Relaxed structures: amorphous Zn31Si29In20W20 oxide

A learned potential made each cell by melting and quenching, and DFT then relaxed it at 0 K.

A cell of the glass, with its volume free (In8O64Si10W7Zn11), relaxed in r2SCAN+rVV10:
100
Lattice="11.2392 0 0 0 11.2392 0 0 0 11.2392" pbc="T T T"
O 6.424 3.02 0.013
O 1.768 6.067 0.031
Zn 2.692 9.595 0.283
O 1.483 0.045 0.443
O 6.766 5.479 0.617
O 4.213 10.759 0.812
O 1.564 3.519 0.917
Zn 5.814 8.061 1.006
W 1.783 1.739 1.215
Si 6.173 4.069 1.224
Si 9.981 0.88 1.299
O 4.538 4.229 1.408
O 8.657 1.765 1.459
O 6.557 9.864 1.499
O 1.35 8.372 1.593
W 1.385 6.571 1.681
O 5.727 1.149 2.011
O 0.054 1.601 1.975
O 9.866 10.627 1.968
Si 5.318 10.812 1.989
O 11.074 5.909 2.317
O 2.797 1.611 2.621
O 6.851 3.778 2.642
In 8.228 9.392 2.638
O 6.731 7.641 2.73
Zn 7.364 1.896 2.767
O 2.675 6.017 2.763
Zn 0.069 9.496 2.786
Zn 3.971 4.623 3.224
O 9.823 8.322 3.289
O 4.761 10.576 3.494
O 1.614 10.196 3.61
In 9.839 6.381 3.92
Zn 4.164 1.229 3.975
Si 6.613 6.694 4.055
O 5.357 5.663 4.158
O 7.961 5.816 4.311
O 7.474 10.456 4.273
O 4.509 3.079 4.384
Zn 6.384 3.81 4.584
O 7.25 1.881 4.7
In 5.573 9.531 5.096
O 2.903 0.469 5.326
O 1.432 3.651 5.269
O 0.696 8.681 5.326
O 3.561 9.003 5.335
W 2.102 10.06 5.343
Si 7.509 0.434 5.371
O 6.27 7.651 5.36
Zn 1.294 1.843 5.617
O 10.963 6.323 5.706
O 0.328 0.192 5.78
Zn 3.404 3.676 5.793
O 8.874 0.406 6.211
Zn 4.949 6.298 6.32
O 6.202 11.18 6.298
Si 11.065 7.831 6.354
O 6.338 4.566 6.504
O 3.234 5.469 6.454
O 9.635 8.486 6.659
In 1.219 5.113 6.751
Si 10.361 0.401 6.856
O 8.971 3.939 6.864
O 2.873 2.24 7.078
O 2.008 9.793 7.314
O 10.626 1.929 7.388
W 7.369 3.864 7.807
O 0.598 7.63 7.802
O 6.72 2.247 7.877
Si 10.084 3.329 7.998
O 5.501 7.13 7.985
O 10.374 10.586 8.071
O 0.028 4.359 8.208
O 7.543 9.594 8.294
In 6.248 0.022 8.404
Si 1.767 8.638 8.413
W 9.075 8.729 8.511
O 2.988 7.592 8.671
W 2.846 2.013 8.848
O 8.695 7.071 8.763
O 4.869 9.647 8.949
O 4.451 1.127 9.002
O 1.371 1.093 9.136
O 8.94 3.13 9.153
O 2.714 3.792 9.167
O 6.975 4.97 9.206
W 4.681 7.943 9.354
O 1.511 9.289 9.865
In 0.061 10.788 9.988
O 9.858 9.152 10.086
O 6.932 0.548 10.237
O 4.658 5.721 10.151
Si 6.259 5.867 10.366
O 6.427 7.501 10.371
Zn 8.239 1.936 10.626
O 10.091 0.909 10.911
O 3.205 2.033 11.03
In 3.176 4.483 11.047
In 5.196 1.301 11.102
O 4.118 8.17 11.223

A cell of the glass, with its volume free (In6O63Si11W7Zn11), relaxed in r2SCAN+rVV10:
98
Lattice="11.0368 0 0 0 11.0368 0 0 0 11.0368" pbc="T T T"
O 8.259 9.069 0.116
O 4.85 5.891 0.282
In 6.902 7.484 0.357
O 2.776 0.499 0.451
W 4.485 4.124 0.528
O 5.239 8.832 0.582
O 1.045 2.55 0.682
O 6.048 3.407 0.762
W 0.287 5.975 0.918
O 2.158 5.981 0.887
In 3.61 7.485 0.936
Zn 9.62 9.543 1.313
Zn 5.703 10.67 1.383
O 0.655 9.332 1.548
O 8.839 3.026 1.551
O 7.316 0.597 1.688
Zn 7.462 4.603 1.74
O 9.989 6.872 1.707
O 9.893 0.355 1.968
O 3.766 4 2.114
O 7.161 6.509 2.338
In 2.315 10.699 2.311
W 8.615 1.483 2.483
In 1.739 3.356 2.559
O 0.477 4.97 2.598
O 3.085 8.558 2.615
O 4.494 10.612 2.935
O 2.304 1.523 3.159
Zn 8.806 6.974 3.208
O 9.381 8.954 3.332
O 6.601 4.26 3.627
O 5.616 8.221 3.621
Si 4.309 9.109 3.586
O 7.459 1.76 3.984
O 10.01 1.967 3.953
O 0.985 10.441 3.964
O 0.864 7.563 4.067
In 6.013 6.279 4.164
W 10.984 9.047 4.19
O 9.471 5.785 4.493
O 2.252 3.779 4.612
Zn 0.501 5.632 4.556
Si 7.077 3.164 4.72
O 4.174 5.711 4.778
Zn 2.458 1.805 5.011
O 3.552 9.185 5.041
O 8.485 3.695 5.338
Si 3.099 4.817 5.555
W 10.232 2.412 5.698
O 6.016 2.884 5.894
O 0.781 1.708 6.001
Si 9.26 5.175 6.043
O 1.944 5.904 5.998
O 10.633 9.262 5.952
O 10.688 4.189 6.089
O 6.884 6.776 6.077
Zn 2.836 7.586 6.089
O 3.884 1.307 6.215
O 5.975 9.557 6.623
O 9.882 6.582 6.698
In 3.922 10.297 6.721
Si 4.739 2.581 6.84
O 3.757 3.88 6.761
O 9.173 1.601 6.854
O 2.056 9.207 7.133
O 4.454 7.465 7.247
W 6.173 7.931 7.323
O 8.435 4.762 7.441
Si 0.48 9.414 7.355
O 8.317 8.599 7.662
O 0.119 10.912 7.826
Si 9.482 7.496 7.951
O 5.282 2.129 8.317
O 10.858 8.305 8.312
Zn 8.461 1.641 8.649
O 4.451 10.683 8.651
O 7.13 0.281 8.823
O 6.174 5.055 8.835
Si 5.594 0.737 9.155
W 7.86 4.971 9.218
O 8.955 6.579 9.178
O 6.362 7.993 9.17
Si 0.267 0.461 9.315
Zn 7.8 9.543 9.341
O 1.596 1.404 9.379
O 8.354 3.275 9.707
O 10.034 1.315 9.796
O 0.359 10.175 10.233
O 3.374 3.024 10.541
Zn 3.945 10.144 10.458
O 5.34 0.668 10.74
O 2.578 8.809 10.698
Si 2.208 1.861 10.817
O 0.373 7.469 10.755
Zn 10.109 2.896 10.943
O 10.669 4.749 10.87
O 7.687 5.548 11.025
Si 0.996 8.93 11.03

A cell of the glass, with its volume free (In8O64Si10W7Zn11), relaxed in r2SCAN+rVV10:
100
Lattice="11.2091 0 0 0 11.2091 0 0 0 11.2091" pbc="T T T"
O 7.009 2.828 0.095
W 1.548 2.768 0.427
O 10.158 5.313 0.356
Si 8.564 5.656 0.52
O 8.236 9.785 0.524
O 8.272 7.237 0.681
O 5.389 5.352 0.787
O 5.279 8.627 0.76
O 2.801 10.618 0.774
Si 9.074 11.089 0.927
Zn 0.646 6.027 0.998
O 1.865 4.335 1.303
Zn 3.66 4.908 1.524
O 8.063 0.854 1.745
O 0.842 1.745 1.752
O 7.997 4.902 1.826
Zn 5.294 6.936 1.84
Zn 6.504 3.561 1.857
Zn 7.404 8.639 1.86
O 10.269 10.816 2.011
In 4.263 10.029 2.189
Zn 1.657 11.03 2.316
O 5.681 1.594 2.389
O 3.444 6.708 2.352
O 6.306 10.195 2.537
O 0.812 6.988 2.573
Si 6.817 0.502 2.733
O 4.673 3.786 2.76
O 2.492 9.139 2.831
O 3.496 0.59 3.15
O 6.67 7.254 3.141
Si 2.269 7.575 3.069
W 4.165 2.233 3.641
O 7.696 3.11 3.628
In 8.775 4.916 3.734
Si 10.295 11.045 3.661
O 10.777 4.289 3.773
O 0.645 0.203 3.935
In 0.483 2.414 3.961
O 2.53 2.862 4.023
O 9.689 1.366 4.134
O 7.257 0.636 4.304
O 9.496 9.89 4.339
O 9.547 6.68 4.497
Si 8.198 1.921 4.6
In 0.309 6.122 4.641
O 4.611 9.745 4.616
Si 6.372 6.792 4.672
O 2.094 7.28 4.664
O 7.017 5.358 5.026
O 4.839 6.95 5.125
O 5.097 2.259 5.154
Zn 8.94 8.352 5.174
O 6.939 8.089 5.58
Zn 6.316 3.711 5.82
O 1.701 4.904 5.777
W 5.283 9.039 6.046
O 0.339 2.559 6.066
O 8.14 2.614 6.081
In 3.132 6.479 6.258
Si 1.053 3.824 6.789
O 4.612 4.429 6.77
O 0.438 7.281 6.755
O 5.921 10.364 7.043
O 3.969 8.393 7.066
O 9.219 8.412 7.073
Zn 9.784 2.759 7.175
O 10.992 4.435 7.6
O 2.234 3.291 7.816
O 0.193 9.996 7.831
W 10.733 8.215 7.941
O 9.884 0.985 7.993
W 4.012 3.522 8.217
O 2.723 6.08 8.191
O 4.51 1.823 8.321
Zn 5.59 0.196 8.612
O 6.285 3.927 8.62
O 7.141 1.273 9.048
O 9.178 3.299 9.125
O 10.196 6.978 9.2
W 10.564 11.113 9.176
O 1.628 8.39 9.294
Si 2.392 6.946 9.499
O 9.71 9.475 9.472
W 7.481 2.928 9.612
In 10.771 4.96 9.575
O 6.384 7.78 9.702
O 4.621 9.95 9.684
O 1.029 0.337 9.761
O 4.087 4.409 9.765
In 5.835 5.679 10.034
In 2.495 10.127 10.078
O 3.861 7.384 10.187
O 0.476 3.146 10.267
O 7.842 5.155 10.342
Zn 8.379 8.357 10.316
Si 5.069 8.514 10.349
O 1.428 6.027 10.428
O 9.708 0.536 10.78
O 3.065 2.14 11.095

A cell of the glass, with its volume free (In6O64Si10W8Zn11), relaxed in r2SCAN+rVV10:
99
Lattice="11.2212 0 0 0 11.2212 0 0 0 11.2212" pbc="T T T"
O 1.758 9.052 0.047
O 10.651 0.089 0.314
O 8.015 3.338 0.275
O 7.627 10.482 0.263
O 1.157 5.256 0.729
Zn 6.091 7.153 0.672
O 3.122 1.205 0.875
Zn 9.329 7.214 1.032
In 8.956 0.317 1.301
O 5.743 2.564 1.328
Si 7.257 3.017 1.669
O 3.774 10.028 1.716
In 3.758 3.151 1.868
O 7.785 7.804 2.043
O 4.844 6.92 2.102
W 0.976 6.159 2.278
O 1.99 7.596 2.284
W 2.963 0.297 2.427
O 8.075 1.808 2.416
O 10.492 6.56 2.448
O 1.717 2.742 2.592
O 7.49 4.367 2.564
O 1.305 11.142 2.973
O 4.278 4.497 3.201
In 3.747 8.514 3.164
O 8.239 10.591 3.233
Si 4.781 5.967 3.424
O 5.852 9.279 3.385
O 3.959 1.343 3.48
W 7.566 8.904 3.5
O 1.485 5.188 3.737
O 10.506 3.698 3.785
O 9.669 8.611 3.956
Si 7.187 4.665 4.124
W 0.942 3.173 4.152
O 6.237 5.966 4.18
Zn 7.832 1.06 4.28
O 3.816 6.828 4.401
O 3.283 10.183 4.352
O 6.441 3.31 4.599
O 0.903 7.58 4.81
O 0.555 1.595 4.885
O 8.394 5.014 5.148
O 7.476 8.279 5.205
In 1.57 11.049 5.212
O 2.48 3.412 5.28
Zn 2.312 6.264 5.429
W 10.687 8.397 5.396
O 6.205 0.976 5.514
Zn 4.608 11.093 5.477
O 9.044 1.688 5.599
Zn 9.593 3.519 5.612
Si 6.047 2.535 5.966
O 0.027 10.003 6.055
Zn 8.119 6.546 6.215
O 2.995 0.899 6.334
Si 3.042 2.523 6.529
O 0.02 3.962 6.475
O 4.614 2.889 6.595
O 9.892 7.346 6.582
O 5.479 9.685 6.579
O 3.027 7.878 6.672
O 8.448 10.093 6.826
O 7.093 3.092 7.06
O 1.853 5.699 7.192
W 6.977 9.161 7.334
In 9.2 0.753 7.392
Si 1.079 4.329 7.635
O 7.086 7.388 7.589
O 2.206 3.101 7.805
W 2.897 7.288 8.318
O 10.959 1.057 8.373
Si 7.227 2.875 8.674
O 7.987 1.476 8.89
O 3.981 5.958 8.88
O 6.86 9.768 9.04
O 8.05 4.236 9.109
O 1.211 7.512 9.147
O 3.657 8.695 9.09
O 0.588 4.573 9.178
O 5.779 2.982 9.409
O 11.178 9.878 9.458
O 2.157 0.194 9.785
W 0.42 0.566 9.988
Zn 4.903 4.693 9.955
Zn 10.94 5.878 10.218
Si 0.592 8.641 10.259
O 5.177 0.002 10.471
Zn 1.759 3.708 10.573
Si 6.372 10.101 10.603
O 0.625 2.211 10.686
Si 7.92 4.745 10.65
In 3.481 9.966 10.737
Zn 4.909 1.889 10.758
O 6.489 5.51 10.933
O 3.617 3.638 11.035
O 9.145 5.707 11.019
O 10.727 7.681 10.999
O 5.576 8.792 11.114

A cell of the glass, with its volume free (In8O66Si11W7Zn11), relaxed in r2SCAN+rVV10:
103
Lattice="11.1072 0 0 0 11.1072 0 0 0 11.1072" pbc="T T T"
Si 6.6 0.696 0.183
O 5.531 8.636 0.254
O 7.567 5.053 0.364
Zn 0.104 6.722 0.435
In 8.378 9.009 0.383
O 9.563 3.334 0.571
O 2.906 3.932 0.804
O 5.153 0.39 0.88
O 0.793 1.902 0.876
In 9.778 1.277 0.958
O 2.073 7.276 1.04
Si 2.433 8.831 1.084
O 7.617 1.311 1.272
O 7.53 7.508 1.446
O 9.683 10.319 1.48
O 1.197 9.75 1.618
Si 7.634 5.947 1.704
Si 5.282 8.413 1.833
O 0.371 5.322 1.871
Zn 2.293 5.498 1.859
O 10.402 7.943 1.924
O 4.896 6.871 2.136
O 3.718 9.104 2.088
Si 10.829 9.466 2.293
Zn 10.586 3.666 2.387
O 3.009 1.06 2.593
O 8.89 5.48 2.658
O 6.556 5.387 2.827
O 6.127 9.348 2.821
In 4.68 10.921 2.912
O 9.915 1.841 2.996
Zn 7.744 1.444 3.196
Zn 10.584 6.394 3.221
O 1.33 3.294 3.317
O 3.292 5.375 3.516
O 7.672 3.255 3.669
W 4.919 5.973 3.816
O 10.796 9.936 3.884
W 2.406 2.066 3.95
O 6.015 0.799 4.117
W 7.927 4.84 4.41
O 9.909 4.793 4.708
In 10.409 0.928 4.811
O 3.839 2.698 4.783
O 10.927 7.393 4.775
O 5.021 7.468 4.758
O 3.761 10.317 4.78
O 5.854 4.726 4.879
O 7.704 6.6 4.894
O 1.426 1.065 5.077
O 8.249 0.831 5.162
O 8.744 8.969 5.395
Si 6.674 0.544 5.577
W 10.483 8.846 5.689
In 6.775 8.291 5.762
O 1.118 4.366 5.993
O 1.422 9.094 5.971
O 10.185 2.654 6.12
Si 10.6 4.234 6.107
O 7.866 4.136 6.196
O 3.741 5.37 6.207
W 3.056 9.724 6.291
In 5.036 3.458 6.378
O 6.415 10.275 6.429
O 10.498 10.698 6.507
O 6.266 1.755 6.642
Zn 8.337 2.286 6.721
Si 2.413 4.689 6.937
O 4.04 8.414 6.959
O 3.099 3.239 7.37
O 10.101 5.11 7.407
O 10.384 8.071 7.389
O 6.702 7.095 7.493
O 2.988 11.057 7.476
In 7.966 5.484 7.803
In 4.631 6.456 7.797
Zn 2.282 1.647 7.888
O 8.516 0.709 7.966
O 0.383 1.625 8.136
O 5.764 4.537 8.096
O 2.084 5.658 8.149
W 10.306 0.358 8.41
Zn 6.735 10.871 8.576
Zn 0.309 5.58 8.918
O 0.148 9.935 8.883
Si 10.586 8.431 9.001
O 5 10.052 9.213
Zn 6.368 3.275 9.346
O 8.232 3.923 9.284
O 4.286 7.308 9.554
O 0.504 7.455 9.727
O 9.126 8.545 9.652
O 6.161 1.551 9.943
O 2.861 1.671 9.905
O 0.904 3.809 9.875
O 9.957 0.695 10.12
Si 4.502 8.768 10.094
Zn 4.026 0.253 10.361
O 9.91 5.647 10.356
O 7.36 10.552 10.567
Si 8.911 4.437 10.708
O 3.067 9.413 10.758
W 1.881 2.843 10.946

A cell of the glass, with its volume free (In8O64Si10W7Zn11), relaxed in r2SCAN+rVV10:
100
Lattice="10.9715 0 0 0 10.9715 0 0 0 10.9715" pbc="T T T"
Si 9.839 6.564 0.241
O 1.276 9.871 0.154
In 6.814 4.879 0.305
O 8.136 3.314 0.366
O 4.971 3.764 0.477
O 4.717 1.147 0.755
Si 1.676 6.357 0.771
O 8.441 6.367 1.032
W 5.758 10.638 1.003
O 2.736 7.527 1.135
W 10.898 10.803 1.348
In 1.175 3.083 1.413
O 10.24 3.941 1.372
O 0.115 6.64 1.37
O 7.243 8.838 1.366
O 2.157 4.97 1.46
O 1.257 1.007 1.552
Zn 3.966 4.555 1.885
O 9.624 0.887 2.095
O 6.32 5.775 2.226
O 4.761 9.621 2.218
O 6.76 0.52 2.397
In 8.86 2.793 2.412
W 7.308 7.394 2.51
O 0.041 9.468 2.57
Zn 3.585 8.096 2.757
O 6.92 3.016 3.247
Zn 10.551 6.519 3.439
O 2.488 9.854 3.426
O 8.797 7.277 3.476
Si 6.381 1.524 3.643
O 1.507 2.801 3.603
O 4.122 4.278 3.685
O 6.173 7.947 3.722
O 4.778 1.414 3.808
Zn 5.972 4.697 3.868
Zn 4.276 10.533 3.908
O 9.814 3.174 4.209
O 3.617 7.086 4.296
O 0.528 5.271 4.422
W 0.978 9.54 4.394
O 0.509 7.863 4.626
O 10.683 10.74 4.738
In 3.466 2.768 4.918
O 7.16 1.032 4.968
W 0.443 3.407 5.044
Zn 2.393 5.84 5.032
O 6.057 5.621 5.554
O 4.451 9.66 5.638
In 5.087 7.574 5.749
O 2.116 4.075 5.879
O 0.61 1.907 6.037
O 7.162 8.238 6.146
O 1.866 9.902 6.07
O 3.426 1.089 6.195
O 5.087 3.269 6.323
Si 7.631 0.577 6.439
O 8.602 10.268 6.405
Si 3.347 10.476 6.567
O 7.581 3.805 6.731
Si 6.112 4.463 6.7
In 10.632 0.208 6.802
O 10.203 3.976 6.792
O 3.238 6.769 6.856
O 8.825 1.615 7.004
W 8.485 8.415 7.312
O 6.383 0.414 7.441
Si 8.91 3.211 7.401
Zn 4.828 1.719 7.511
O 10.312 9.01 7.518
O 8.827 6.703 7.641
O 0.847 6.146 7.688
O 5.866 5.133 8.139
O 5.33 7.782 8.066
O 3.762 10.412 8.112
Zn 10.157 5.438 8.164
W 2.33 6.757 8.424
O 0.708 0.268 8.549
In 5.637 9.807 8.731
O 7.674 9.012 8.815
O 2.149 8.477 8.911
O 8.971 3.395 8.998
Si 5.348 6.424 8.966
O 4.948 2.153 9.302
O 3.799 6.025 9.38
In 0.216 9.377 9.406
Zn 1.386 1.598 9.636
O 9.904 5.263 10.195
O 1.424 6.257 10.171
O 6.231 6.541 10.297
O 9.826 7.911 10.335
O 10.966 2.652 10.443
Si 9.65 3.611 10.592
O 6.936 10.765 10.624
Si 4.317 2.438 10.703
O 2.687 2.53 10.749
Zn 8.345 9.261 10.712
O 4.774 9.55 10.659
O 9.841 10.519 10.806
Zn 2.962 9.102 10.864
